Relaxed point defects in Ba2FeS4 (P21/m)

Each is one defect in a periodic cell, named by the atoms that it adds and removes. Nearby atoms may have rearranged, and its site needn't be the most stable one. Unless it was free, the lattice is the bulk crystal's, which may come from another functional.

One S vacancy (Ba16Fe8S31, net moment 0.7 μB), relaxed in r2SCAN+rVV10:
55
Lattice="3.682 -6.3591 8.4813 3.682 6.3591 8.4813 -16.9011 0 -8.1533" pbc="T T T"
Ba -13.019 -1.604 -4.283
S -13.946 1.593 -4.28
Fe -13.701 1.601 -2.067
S -5.824 -0.043 -1.726
S -12.43 -3.12 -1.51
S -12.419 -0.072 -1.526
S -12.413 3.275 -1.542
S -8.937 1.6 -1.009
Ba -8.42 -1.587 -0.569
Ba -4.842 1.59 0.854
Ba -11.247 -4.855 1.008
Ba -11.406 1.608 1.052
S -4.316 -1.58 1.314
S -10.951 -1.699 1.43
S -10.871 4.748 1.525
S -0.737 0.211 1.871
S -7.443 -3.264 2.04
S -7.454 0.075 2.04
S -7.42 3.111 2.043
Fe 0.496 -1.526 2.412
Fe -6.144 -1.588 2.562
Fe -6.113 4.767 2.573
S -3.659 -4.751 4.003
Ba -2.749 -1.56 3.974
S -3.586 1.64 3.967
Ba -2.782 4.818 4.068
Ba -9.326 -1.594 4.193
S -10.28 1.567 4.191
S 0.743 -1.583 4.634
Ba -0.174 1.541 4.692
Ba -6.804 -4.771 4.793
S -5.894 -1.576 4.775
Ba -6.792 1.595 4.778
S -5.903 4.772 4.797
Fe -3.437 -4.739 6.217
Fe -3.392 1.59 6.196
Fe -10.038 1.583 6.41
S -2.141 -3.069 6.733
S -2.118 -0.092 6.751
S -2.115 3.252 6.769
S -8.732 -0.085 6.926
S 1.347 -4.736 7.34
S 1.375 1.6 7.349
S -5.228 1.584 7.427
Ba 1.808 -1.566 7.689
Ba 1.876 4.803 7.823
Ba -4.752 -1.593 7.916
Ba -1.122 1.589 9.358
S -0.572 -1.616 9.833
S 2.827 -0.074 10.379
S 2.884 3.158 10.372
S -3.732 0.073 10.521
Fe 4.374 -1.386 10.972
S 4.266 -1.666 13.093
Ba 3.485 1.621 13.109
